Relaxed structures from a DFT study of Al on S's site in free-standing monolayer 1T-SnS2

They can include metastable forms and reference structures, such as a clean host or a free molecule. Learned potentials proposed many of the starting structures, and made any amorphous part.

A slab (AlS71Sn36, net moment 1 μB), relaxed in HSE06:
108
Lattice="21.9573 0 0 -10.9787 19.0156 0 0 0 19" pbc="T T F"
S 19.755 0.984 7.517
S 11.024 16.552 7.891
S 16.308 1.106 8.123
S 1.787 0.984 8.194
S 9.133 13.586 8.214
S 7.344 16.875 8.192
S 9.113 1.056 8.319
S 12.751 1.054 8.264
S 10.951 4.238 8.33
S 14.623 4.261 8.307
S 10.986 10.525 8.347
S 5.491 13.709 8.328
S 12.835 13.709 8.333
S -3.666 16.894 8.342
S -0.014 16.888 8.313
S 3.636 16.883 8.257
S 5.451 1.069 8.375
S 7.277 4.232 8.408
S 18.354 4.227 8.39
S 0.137 4.399 8.401
S -1.814 7.421 8.437
S 9.128 7.385 8.39
S 12.807 7.398 8.366
S 16.489 7.393 8.398
S 7.3 10.524 8.385
S -3.655 10.568 8.406
S 0.013 10.563 8.424
S 3.669 10.563 8.427
S 14.648 10.557 8.39
S -5.489 13.732 8.382
S -1.831 13.719 8.371
S 1.831 13.712 8.358
S -7.31 16.931 8.363
Sn 10.671 18.887 8.388
S 1.865 7.432 8.493
S 5.46 7.369 8.465
S 3.59 4.183 8.573
Sn 18.219 0.13 9.407
Sn 9.146 15.72 9.48
Sn 10.965 0.001 9.746
Sn 14.613 0.008 9.681
Sn 12.789 3.164 9.741
Sn 16.451 3.188 9.725
Sn 10.996 12.638 9.744
Sn 5.471 15.845 9.713
Sn -9.11 15.851 9.74
Sn 7.315 -0.001 9.791
Sn -1.721 3.136 9.837
Sn 9.137 3.164 9.794
Sn 10.976 6.333 9.813
Sn 14.645 6.335 9.814
Sn 9.148 9.49 9.828
Sn 12.817 9.491 9.825
Sn 7.306 12.649 9.786
Sn -7.303 12.664 9.832
Sn -3.65 12.67 9.84
Sn 0.001 12.674 9.836
Sn 3.657 12.678 9.829
Sn -5.466 15.84 9.822
Sn -1.826 15.843 9.79
Sn 1.826 15.845 9.756
Sn 3.681 0.015 9.858
Sn 5.477 3.166 9.906
Sn -3.629 6.316 9.864
Sn 7.309 6.329 9.88
Sn 0.008 6.355 9.924
Sn -5.477 9.493 9.851
Sn -1.826 9.506 9.877
Sn 1.838 9.516 9.911
Sn 5.484 9.497 9.885
Sn 3.644 6.335 9.972
Sn 1.729 3.207 10.103
S 9.59 18.402 10.6
S 5.588 17.975 11.031
S 18.081 1.926 11.122
S 7.405 14.872 11.121
S 10.914 14.91 11.078
S 10.978 2.099 11.208
S 14.596 2.096 11.15
S 12.803 5.263 11.236
S 9.171 11.663 11.232
S 0.014 14.809 11.245
S 3.683 14.82 11.22
S -1.812 17.957 11.224
S 1.858 17.963 11.178
S 7.362 2.091 11.268
S 16.447 5.25 11.256
S -1.835 5.304 11.344
S 9.169 5.27 11.276
S 14.625 8.449 11.285
S -3.678 8.452 11.315
S 7.347 8.47 11.316
S 10.982 8.456 11.273
S -5.497 11.63 11.295
S -1.83 11.639 11.305
S 12.784 11.649 11.258
S 1.842 11.659 11.312
S 5.519 11.671 11.29
S -7.352 14.807 11.255
S -3.648 14.788 11.27
S -5.455 17.928 11.26
S -9.129 18.011 11.261
Al 0.378 0.861 11.39
S 3.812 1.994 11.393
S 5.52 5.284 11.374
S -0.008 8.489 11.356
S 3.693 8.499 11.379
S 1.832 5.403 11.483

A slab (AlS71Sn36, net moment 3 μB), relaxed in HSE06:
108
Lattice="21.9573 0 0 -10.9787 19.0156 0 0 0 19" pbc="T T F"
S 1.893 1.015 7.798
S 20.062 1.016 7.804
S -0.002 4.3 7.795
S 5.507 1.058 7.898
S 9.153 1.059 7.9
S 12.806 1.059 7.903
S 16.451 1.058 7.906
S 3.692 4.244 7.882
S 7.321 4.228 7.913
S 10.979 4.229 7.912
S 14.637 4.227 7.917
S 18.264 4.243 7.887
S -1.842 7.409 7.898
S 1.842 7.41 7.897
S 5.493 7.396 7.914
S 9.15 7.396 7.918
S 12.808 7.396 7.919
S 16.464 7.395 7.916
S -3.665 10.566 7.901
S 0 10.57 7.89
S 3.665 10.567 7.903
S 7.323 10.564 7.917
S 10.978 10.565 7.923
S 14.634 10.563 7.915
S -5.491 13.728 7.904
S -1.831 13.733 7.889
S 1.833 13.733 7.891
S 5.492 13.729 7.909
S 9.15 13.731 7.925
S 12.806 13.73 7.922
S -7.314 16.884 7.903
S -3.656 16.899 7.891
S 0.001 16.904 7.89
S 3.657 16.9 7.897
S 7.313 16.884 7.91
S 10.977 16.863 7.894
Sn 1.866 3.19 9.21
Sn 20.091 3.191 9.216
Sn 10.979 18.972 9.221
Sn 0 6.348 9.337
Sn -1.828 9.516 9.346
Sn 1.829 9.516 9.347
Sn -3.658 12.678 9.347
Sn 0 12.68 9.337
Sn -1.827 15.845 9.337
Sn 1.828 15.845 9.34
Sn -7.311 19.011 9.341
Sn -3.653 19.01 9.347
Sn 0 19.013 9.346
Sn 7.311 19.011 9.349
Sn 5.509 3.158 9.367
Sn 9.154 3.166 9.359
Sn 12.803 3.166 9.362
Sn 16.449 3.158 9.373
Sn 7.32 6.339 9.368
Sn 10.978 6.339 9.368
Sn 14.637 6.339 9.37
Sn -3.66 6.36 9.37
Sn 3.66 6.36 9.367
Sn -5.49 9.513 9.362
Sn 5.49 9.513 9.363
Sn 9.15 9.507 9.371
Sn 12.807 9.507 9.371
Sn -7.314 12.673 9.366
Sn 3.658 12.678 9.35
Sn 7.314 12.673 9.369
Sn 10.979 12.675 9.378
Sn -9.13 15.834 9.377
Sn -5.481 15.843 9.35
Sn 5.481 15.843 9.357
Sn 9.13 15.834 9.381
Sn 3.653 19.01 9.353
S 3.687 2.09 10.794
S 7.336 2.107 10.81
S 10.978 2.107 10.808
S 14.621 2.108 10.816
S 18.271 2.091 10.801
S -1.822 5.319 10.795
S 1.823 5.317 10.793
S 5.483 5.278 10.808
S 9.149 5.279 10.814
S 12.807 5.28 10.816
S 16.474 5.279 10.812
S 10.979 8.449 10.82
S -3.663 8.468 10.812
S 0 8.464 10.791
S 3.662 8.467 10.812
S 7.317 8.451 10.817
S 14.64 8.452 10.817
S -5.483 11.622 10.811
S -1.827 11.627 10.795
S 1.826 11.627 10.796
S 5.483 11.621 10.813
S 9.147 11.618 10.823
S 12.811 11.619 10.821
S -7.305 14.778 10.818
S -3.651 14.788 10.796
S -0.001 14.789 10.789
S 3.651 14.787 10.801
S 7.306 14.777 10.823
S 10.98 14.796 10.82
S -9.113 17.947 10.801
S 9.115 17.947 10.805
S -5.477 17.953 10.793
S -1.825 17.954 10.794
S 1.823 17.954 10.798
S 5.477 17.953 10.801
Al 0.004 2.118 11.205

A slab (AlS71Sn36, charge -1), relaxed in r2SCAN+rVV10:
108
Lattice="21.931 0 0 -10.9655 18.9928 0 0 0 19" pbc="T T F"
S -1.828 13.717 7.941
S 1.826 13.717 7.942
S -0.001 16.881 7.942
S 5.494 1.057 8.03
S 9.141 1.053 7.959
S 12.788 1.052 7.96
S 16.432 1.055 8.032
S 7.303 4.222 8.002
S 10.967 4.224 7.963
S 14.63 4.22 8.003
S -1.834 7.395 8.031
S 1.835 7.396 8.032
S 5.48 7.38 8.002
S 9.135 7.384 7.974
S 12.798 7.384 7.974
S 16.453 7.376 8.003
S -3.655 10.555 7.959
S -0.001 10.556 7.96
S 3.655 10.556 7.96
S 7.313 10.551 7.964
S 10.965 10.557 7.974
S 14.618 10.55 7.962
S -5.48 13.716 7.959
S 5.477 13.714 7.961
S 9.142 13.725 8.004
S 12.787 13.726 8.003
S -7.307 16.873 8.03
S -3.652 16.88 7.96
S 3.649 16.879 7.962
S 7.302 16.868 8.032
S 1.885 1.028 8.116
S 20.035 1.014 8.108
S 3.662 4.225 8.106
S 18.275 4.22 8.108
S 0.008 4.287 8.116
S 10.964 16.88 8.108
Sn 9.152 3.161 9.434
Sn 12.779 3.16 9.435
Sn 10.966 6.333 9.436
Sn -5.485 9.51 9.434
Sn -1.828 9.507 9.444
Sn 1.828 9.507 9.444
Sn 5.486 9.511 9.435
Sn 9.14 9.496 9.437
Sn 12.791 9.495 9.436
Sn -7.3 12.654 9.434
Sn -3.654 12.663 9.413
Sn -0.001 12.664 9.406
Sn 3.652 12.662 9.415
Sn 7.298 12.653 9.436
Sn -5.474 15.822 9.443
Sn -1.827 15.826 9.406
Sn 1.824 15.826 9.407
Sn 5.471 15.82 9.446
Sn -3.646 18.988 9.442
Sn -0.002 18.99 9.414
Sn 3.642 18.987 9.446
Sn 5.531 3.148 9.528
Sn 16.401 3.145 9.53
Sn 0 6.339 9.541
Sn 7.314 6.333 9.463
Sn 14.618 6.332 9.464
Sn -3.661 6.378 9.53
Sn 3.664 6.382 9.529
Sn 10.965 12.659 9.464
Sn -9.1 15.798 9.53
Sn 9.097 15.796 9.531
Sn -7.304 18.989 9.54
Sn 7.298 18.986 9.54
Sn 1.945 3.235 9.619
Sn 19.99 3.223 9.617
Sn 10.957 18.865 9.617
S 7.396 2.108 10.934
S 10.965 2.104 10.895
S 14.534 2.108 10.937
S 9.157 5.279 10.905
S 12.775 5.279 10.906
S 10.966 8.441 10.9
S -3.695 8.515 10.934
S 0 8.508 10.933
S 3.696 8.517 10.936
S 7.322 8.456 10.906
S 14.61 8.455 10.906
S -5.478 11.61 10.894
S -1.829 11.63 10.886
S 1.827 11.63 10.887
S 5.477 11.609 10.896
S 9.131 11.59 10.907
S 12.8 11.59 10.906
S -7.266 14.701 10.934
S 7.265 14.699 10.937
S -3.636 14.76 10.886
S -0.002 14.772 10.872
S 3.633 14.759 10.888
S -5.425 17.905 10.932
S -1.809 17.926 10.886
S 1.804 17.926 10.888
S 5.421 17.902 10.934
Al 0.006 2.112 10.983
S 5.524 5.3 10.961
S 16.41 5.298 10.961
S 10.965 14.727 10.962
S 3.858 2.063 11.056
S 18.071 2.057 11.059
S -1.884 5.473 11.057
S 1.889 5.475 11.057
S -8.997 17.791 11.056
S 8.99 17.786 11.059

A slab (AlS71Sn36, charge -1, net moment 2 μB), relaxed in r2SCAN+rVV10:
108
Lattice="21.931 0 0 -10.9655 18.9928 0 0 0 19" pbc="T T F"
S -0.022 4.342 7.793
S 1.893 0.976 7.862
S 5.497 1.048 7.933
S 9.145 1.057 7.923
S 12.8 1.054 7.941
S 3.696 4.243 7.883
S 7.307 4.215 7.93
S 10.969 4.216 7.93
S -1.851 7.418 7.898
S 1.84 7.418 7.897
S 5.484 7.389 7.919
S 9.134 7.384 7.921
S 12.796 7.378 7.921
S 16.448 7.374 7.926
S -3.658 10.565 7.883
S 0.002 10.573 7.882
S 3.665 10.567 7.908
S 7.312 10.559 7.928
S 10.96 10.56 7.93
S 14.614 10.552 7.902
S -5.48 13.72 7.898
S -1.822 13.728 7.887
S 1.838 13.729 7.904
S 5.487 13.726 7.941
S -7.308 16.856 7.942
S -3.647 16.881 7.904
S 0.009 16.89 7.909
S 3.663 16.886 7.944
S 20.049 1.005 7.997
S 16.451 1.052 8.003
S 14.645 4.208 7.966
S 18.294 4.206 8.018
S 9.143 13.742 7.983
S 12.779 13.731 7.955
S 7.314 16.878 8.012
S 10.963 16.915 8.08
Sn 1.822 3.181 9.162
Sn 10.969 0.001 9.388
Sn 14.625 0 9.429
Sn 5.48 3.145 9.406
Sn -1.802 3.194 9.441
Sn 9.136 3.162 9.394
Sn 12.794 3.163 9.407
Sn -0.011 6.346 9.352
Sn 3.639 6.347 9.384
Sn 7.302 6.326 9.388
Sn 10.964 6.329 9.386
Sn 14.626 6.327 9.404
Sn -3.648 6.359 9.422
Sn -5.481 9.505 9.36
Sn -1.827 9.51 9.352
Sn 1.826 9.511 9.36
Sn 5.478 9.499 9.384
Sn 9.137 9.494 9.388
Sn 12.792 9.494 9.379
Sn -7.302 12.657 9.375
Sn -3.654 12.667 9.35
Sn 0.002 12.669 9.351
Sn 3.657 12.668 9.381
Sn 7.305 12.659 9.412
Sn 10.965 12.664 9.425
Sn -5.478 15.827 9.381
Sn -1.825 15.831 9.361
Sn 1.832 15.833 9.381
Sn 5.485 15.832 9.434
Sn -7.319 18.983 9.408
Sn -3.652 18.988 9.385
Sn 18.291 0.006 9.508
Sn 16.454 3.149 9.485
Sn -9.111 15.815 9.471
Sn 9.12 15.827 9.512
Sn -10.948 18.978 9.554
S 3.66 2.102 10.849
S 1.815 5.313 10.819
S 5.469 5.276 10.845
S 7.308 8.436 10.849
S 10.965 8.437 10.848
S -3.675 8.498 10.84
S 0.006 8.478 10.814
S 3.657 8.455 10.844
S 14.619 8.453 10.841
S -5.472 11.604 10.827
S -1.826 11.621 10.816
S 1.824 11.618 10.83
S -3.64 14.764 10.829
S -0.003 14.771 10.829
S -1.817 17.932 10.843
S 7.322 2.113 10.864
S 10.954 2.11 10.862
S 14.572 2.117 10.905
S 9.135 5.279 10.853
S 12.781 5.285 10.862
S 16.439 5.305 10.894
S -1.831 5.457 10.901
S 5.469 11.591 10.859
S 9.134 11.582 10.871
S 12.806 11.587 10.854
S -7.265 14.711 10.87
S 7.278 14.711 10.916
S 10.978 14.734 10.928
S 3.637 14.76 10.863
S -5.445 17.928 10.85
S 1.809 17.931 10.864
S 5.441 17.918 10.915
S 18.181 2.084 10.985
S -8.965 17.819 10.969
S 9.021 17.834 11.024
Al 0.056 2.163 11.207

A slab (AlS71Sn36, charge -1), relaxed in r2SCAN+rVV10:
108
Lattice="21.931 0 0 -10.9655 18.9928 0 0 0 19" pbc="T T F"
S 19.82 0.947 7.293
S 11.016 16.564 7.631
S 16.316 1.097 7.802
S 1.838 0.974 7.893
S 12.736 1.058 7.936
S 9.121 13.613 7.924
S 7.31 16.841 7.856
S 3.626 16.875 7.922
S 9.092 1.06 8.009
S 10.924 4.233 8.011
S 18.326 4.226 8.018
S 14.606 4.251 7.968
S 0.106 4.456 7.958
S 12.783 7.385 8.028
S 16.466 7.382 8.037
S 10.962 10.517 8.02
S 14.629 10.537 8.037
S -3.651 10.568 8.044
S -5.476 13.714 8.03
S -1.825 13.717 8.024
S 1.832 13.71 8.017
S 5.484 13.693 7.999
S 12.823 13.674 7.992
S -7.283 16.908 8.029
S -3.658 16.888 8.015
S -0.016 16.881 7.983
S 5.44 1.074 8.079
S 7.245 4.225 8.114
S -1.818 7.439 8.059
S 1.877 7.449 8.13
S 5.45 7.361 8.15
S 9.105 7.373 8.074
S 7.291 10.521 8.063
S 0.019 10.572 8.065
S 3.67 10.567 8.089
S 3.563 4.176 8.279
Sn 10.728 18.878 8.312
Sn 18.216 0.099 9.128
Sn 9.142 15.767 9.246
Sn 10.948 0.009 9.439
Sn 14.605 0.016 9.362
Sn -1.665 3.15 9.449
Sn 12.778 3.166 9.425
Sn 16.463 3.18 9.397
Sn 10.977 12.632 9.44
Sn -9.091 15.804 9.424
Sn 1.825 15.837 9.435
Sn 5.473 15.836 9.388
Sn 7.289 0.003 9.499
Sn 9.11 3.164 9.501
Sn -3.61 6.308 9.506
Sn 10.957 6.325 9.502
Sn 14.634 6.323 9.479
Sn 0.013 6.352 9.542
Sn -5.464 9.478 9.507
Sn -1.823 9.502 9.527
Sn 9.131 9.481 9.521
Sn 12.8 9.479 9.499
Sn -7.289 12.639 9.497
Sn -3.647 12.659 9.5
Sn 0.002 12.667 9.501
Sn 3.656 12.672 9.508
Sn 7.308 12.653 9.48
Sn -5.468 15.821 9.496
Sn -1.83 15.832 9.47
Sn 3.65 0.014 9.566
Sn 5.424 3.159 9.641
Sn 7.283 6.318 9.589
Sn 1.834 9.512 9.577
Sn 5.475 9.495 9.573
Sn 3.617 6.326 9.662
Sn 1.636 3.173 9.805
S 9.486 18.238 10.405
S 5.565 17.957 10.747
S 18.101 1.935 10.817
S 14.599 2.104 10.841
S 10.924 14.835 10.809
S 7.383 14.861 10.848
S 10.971 2.101 10.917
S 16.442 5.249 10.93
S 12.794 5.261 10.93
S 9.156 11.639 10.943
S 12.779 11.617 10.947
S -7.326 14.746 10.947
S 0.013 14.798 10.935
S 3.676 14.811 10.912
S -9.129 17.89 10.941
S -1.81 17.938 10.932
S 1.856 17.952 10.876
S 7.344 2.092 10.995
S -1.825 5.321 10.996
S 9.159 5.27 10.994
S -3.674 8.439 10.981
S 10.973 8.443 10.973
S 14.614 8.433 10.963
S -0.02 8.49 11.014
S 7.335 8.463 11.028
S -5.483 11.604 10.97
S -1.831 11.634 10.978
S 1.836 11.658 10.998
S 5.514 11.673 10.992
S -3.644 14.764 10.957
S -5.456 17.891 10.971
S 3.799 1.948 11.149
S 5.497 5.289 11.103
S 3.687 8.509 11.073
S 1.8 5.476 11.169
Al 0.339 0.669 11.707

A slab (AlS71Sn36, charge -1, net moment 2 μB), relaxed in HSE06:
108
Lattice="21.9573 0 0 -10.9787 19.0156 0 0 0 19" pbc="T T F"
S 1.906 0.958 7.841
S -0.041 4.356 7.807
S 3.723 4.264 7.886
S 1.842 7.43 7.939
S -0.001 10.585 7.936
S -1.825 13.738 7.94
S -3.646 16.894 7.941
S 5.517 1.049 7.951
S 20.059 1.007 8.039
S 9.164 1.061 7.969
S 12.815 1.06 8.003
S 7.324 4.225 7.979
S 10.987 4.227 8.003
S 14.658 4.218 8.046
S -1.863 7.43 7.953
S 5.494 7.402 7.975
S 9.151 7.395 7.998
S 12.81 7.388 8.013
S 16.461 7.382 8.008
S -3.669 10.573 7.95
S 3.671 10.578 7.965
S 7.325 10.569 8
S 10.975 10.568 8.014
S 14.627 10.557 7.983
S -5.488 13.725 7.952
S 1.84 13.743 7.958
S 5.495 13.738 8.001
S 12.793 13.736 8.014
S 9.153 13.753 8.048
S -7.312 16.862 7.967
S 0.012 16.909 7.959
S 3.665 16.906 7.999
S 16.461 1.057 8.061
S 18.309 4.213 8.086
S 7.317 16.893 8.062
S 10.972 16.93 8.118
Sn 1.833 3.18 9.084
Sn 10.982 0 9.425
Sn 5.485 3.143 9.417
Sn 9.146 3.164 9.435
Sn -0.012 6.347 9.375
Sn 7.308 6.332 9.432
Sn 3.637 6.352 9.411
Sn -5.488 9.517 9.425
Sn -1.829 9.519 9.397
Sn 1.826 9.52 9.394
Sn 5.483 9.508 9.432
Sn -7.31 12.672 9.426
Sn -3.658 12.68 9.393
Sn 0.002 12.683 9.389
Sn 3.66 12.681 9.423
Sn -5.483 15.844 9.403
Sn -1.826 15.848 9.39
Sn 1.833 15.85 9.418
Sn -7.326 19.005 9.397
Sn -3.654 19.008 9.4
Sn 14.641 -0.001 9.473
Sn 18.309 0.005 9.542
Sn 16.469 3.15 9.542
Sn -1.811 3.194 9.484
Sn 12.807 3.165 9.467
Sn 10.975 6.336 9.457
Sn 14.642 6.334 9.48
Sn -3.652 6.368 9.478
Sn 9.145 9.504 9.456
Sn 12.805 9.505 9.456
Sn 7.313 12.674 9.465
Sn 10.977 12.68 9.483
Sn -9.12 15.835 9.494
Sn 5.489 15.849 9.472
Sn 9.129 15.848 9.549
Sn -10.958 19.004 9.558
S 3.647 2.1 10.815
S 1.809 5.288 10.803
S 0.011 8.482 10.833
S -1.826 11.635 10.843
S -3.646 14.787 10.845
S -0.005 14.788 10.85
S -5.456 17.954 10.842
S 7.321 2.108 10.87
S 10.959 2.107 10.893
S 14.585 2.112 10.944
S 5.464 5.27 10.854
S 9.134 5.278 10.89
S 12.792 5.286 10.916
S 16.463 5.308 10.94
S -1.828 5.472 10.926
S 7.308 8.44 10.888
S 10.972 8.446 10.906
S -3.674 8.512 10.881
S 3.654 8.457 10.866
S 14.638 8.465 10.899
S -5.477 11.625 10.865
S 1.824 11.629 10.853
S 5.472 11.604 10.891
S 9.142 11.601 10.916
S 12.821 11.609 10.9
S -7.271 14.738 10.887
S 7.285 14.735 10.944
S 3.64 14.777 10.887
S 10.995 14.763 10.95
S 1.809 17.95 10.888
S 5.446 17.936 10.938
S -1.826 17.952 10.856
S 18.199 2.079 11.013
S -8.968 17.848 10.959
S 9.04 17.867 11.034
Al 0.113 2.198 11.193

A slab (AlS71Sn36, charge -1), relaxed in HSE06:
108
Lattice="21.9573 0 0 -10.9787 19.0156 0 0 0 19" pbc="T T F"
S 19.831 0.908 7.271
S 11.033 16.566 7.646
S 16.326 1.096 7.806
S 1.825 0.95 7.922
S 9.135 13.623 7.933
S 3.631 16.893 7.929
S 7.319 16.853 7.87
S 9.1 1.059 8.027
S 12.748 1.058 7.952
S 10.938 4.231 8.031
S 14.622 4.25 7.987
S 18.337 4.236 8.023
S 0.113 4.494 7.953
S 12.798 7.387 8.044
S 16.48 7.391 8.045
S 10.977 10.521 8.031
S 14.644 10.544 8.046
S -3.662 10.583 8.042
S -5.486 13.732 8.038
S -1.83 13.739 8.022
S 1.837 13.732 8.013
S 5.497 13.713 8.002
S 12.839 13.687 8.007
S -3.665 16.906 8.027
S -0.018 16.904 7.99
S 5.439 1.068 8.105
S 7.251 4.22 8.137
S 9.118 7.374 8.087
S -1.827 7.461 8.052
S 1.892 7.474 8.121
S 7.306 10.53 8.067
S 0.02 10.592 8.054
S 3.683 10.586 8.081
S -7.298 16.919 8.057
S 5.464 7.369 8.156
S 3.573 4.182 8.302
Sn 10.725 18.882 8.298
Sn 18.233 0.101 9.106
Sn 9.154 15.778 9.242
Sn 10.96 0.006 9.437
Sn 14.621 0.012 9.359
Sn -1.657 3.171 9.425
Sn 12.793 3.164 9.43
Sn 16.483 3.179 9.397
Sn 10.991 12.639 9.435
Sn -9.099 15.812 9.434
Sn 1.827 15.855 9.423
Sn 5.478 15.852 9.382
Sn 7.294 0 9.503
Sn 9.119 3.163 9.506
Sn -3.613 6.32 9.492
Sn 10.971 6.327 9.504
Sn 14.653 6.326 9.48
Sn 0.018 6.38 9.521
Sn -5.471 9.488 9.497
Sn -1.826 9.521 9.502
Sn 9.144 9.486 9.515
Sn 12.816 9.484 9.496
Sn -7.296 12.648 9.491
Sn -3.651 12.675 9.484
Sn 0.002 12.685 9.476
Sn 3.663 12.689 9.488
Sn 7.319 12.665 9.47
Sn -5.472 15.836 9.496
Sn -1.832 15.851 9.459
Sn 3.649 0.007 9.585
Sn 7.292 6.321 9.587
Sn 1.841 9.533 9.55
Sn 5.485 9.508 9.557
Sn 5.426 3.154 9.657
Sn 3.624 6.345 9.653
Sn 1.631 3.21 9.81
S 9.498 18.245 10.378
S 5.569 17.97 10.721
S 18.111 1.921 10.791
S 14.611 2.099 10.827
S 10.936 14.843 10.793
S 7.391 14.872 10.826
S 10.983 2.1 10.904
S 12.81 5.264 10.918
S 16.467 5.255 10.91
S 14.634 8.441 10.944
S -5.486 11.613 10.945
S -1.831 11.649 10.941
S 9.168 11.647 10.921
S 12.794 11.623 10.927
S -7.328 14.75 10.931
S -3.643 14.776 10.933
S 0.014 14.811 10.904
S 3.68 14.824 10.884
S -1.811 17.952 10.914
S 1.857 17.967 10.855
S 7.357 2.089 10.987
S -1.821 5.343 10.963
S 9.169 5.274 10.981
S -3.674 8.457 10.95
S -0.019 8.519 10.973
S 3.694 8.537 11.041
S 7.342 8.474 11.004
S 10.986 8.45 10.955
S 1.839 11.674 10.958
S 5.521 11.686 10.961
S -9.113 17.872 10.954
S -5.454 17.898 10.961
S 5.503 5.3 11.088
S 1.803 5.529 11.149
S 3.816 1.936 11.152
Al 0.354 0.64 11.729

A slab (AlS71Sn36, charge -1), relaxed in HSE06:
108
Lattice="21.9573 0 0 -10.9787 19.0156 0 0 0 19" pbc="T T F"
S 1.829 13.734 7.943
S -0.001 16.906 7.949
S 9.151 1.058 7.984
S 12.805 1.06 7.977
S 16.455 1.064 8.05
S 7.309 4.224 8.039
S 10.978 4.23 7.993
S 14.649 4.228 8.034
S 5.485 7.383 8.031
S 9.145 7.389 8.002
S 12.814 7.391 8.004
S 16.473 7.387 8.034
S -3.662 10.567 7.979
S -0.001 10.569 7.973
S 3.661 10.567 7.971
S 7.324 10.559 7.979
S 10.981 10.567 7.997
S 14.635 10.56 7.988
S -5.487 13.731 7.978
S -1.831 13.735 7.95
S 5.489 13.732 7.964
S 9.158 13.742 8.02
S 12.806 13.741 8.027
S -3.656 16.903 7.979
S 3.657 16.904 7.965
S 7.318 16.891 8.044
S 1.897 1.012 8.135
S 20.071 1.023 8.14
S 5.508 1.06 8.061
S 3.669 4.23 8.135
S 18.293 4.233 8.137
S -0.002 4.311 8.128
S -1.842 7.41 8.056
S 1.842 7.41 8.053
S -7.311 16.887 8.056
S 10.983 16.898 8.133
Sn 10.98 -0.002 9.413
Sn 12.796 3.165 9.446
Sn -5.492 9.523 9.446
Sn -1.83 9.523 9.448
Sn 1.831 9.523 9.445
Sn 5.492 9.523 9.437
Sn 9.151 9.506 9.442
Sn 12.807 9.506 9.447
Sn -7.307 12.667 9.442
Sn -3.657 12.679 9.413
Sn 0 12.682 9.396
Sn 3.659 12.68 9.401
Sn 7.309 12.668 9.429
Sn -5.478 15.839 9.449
Sn -1.827 15.845 9.401
Sn 1.828 15.846 9.392
Sn 5.481 15.841 9.432
Sn 3.65 19.011 9.44
Sn 16.421 3.15 9.546
Sn 9.163 3.164 9.451
Sn 7.322 6.34 9.482
Sn 10.979 6.341 9.451
Sn 14.636 6.341 9.482
Sn -3.666 6.395 9.549
Sn 0.002 6.353 9.548
Sn 3.665 6.393 9.547
Sn 10.979 12.672 9.47
Sn -9.104 15.811 9.543
Sn 9.108 15.814 9.534
Sn -3.648 19.009 9.455
Sn 7.313 19.013 9.543
Sn 5.538 3.148 9.554
Sn 1.941 3.237 9.611
Sn 20.014 3.243 9.625
Sn 10.984 18.877 9.632
Sn -7.309 19.01 9.552
S 0.004 14.791 10.846
S 7.41 2.104 10.939
S 10.981 2.103 10.889
S 14.551 2.103 10.929
S 9.169 5.285 10.907
S 12.79 5.284 10.906
S -3.697 8.536 10.933
S 0.001 8.528 10.921
S 3.699 8.538 10.928
S 7.33 8.471 10.899
S 10.978 8.453 10.896
S 14.626 8.468 10.904
S -5.482 11.626 10.886
S -1.827 11.65 10.869
S 5.483 11.629 10.874
S 9.14 11.605 10.893
S 12.815 11.603 10.899
S 1.832 11.652 10.864
S -7.267 14.714 10.93
S 7.267 14.716 10.917
S -3.635 14.777 10.871
S 3.64 14.78 10.858
S -5.427 17.921 10.926
S -1.805 17.943 10.873
S 1.812 17.944 10.864
S 5.43 17.922 10.911
Al 0.002 2.115 10.961
S 5.528 5.308 10.963
S 16.429 5.306 10.962
S 10.977 14.741 10.952
S 9.003 17.803 11.048
S 3.861 2.06 11.057
S 18.094 2.061 11.052
S -1.886 5.492 11.055
S 1.886 5.489 11.053
S -8.999 17.801 11.056
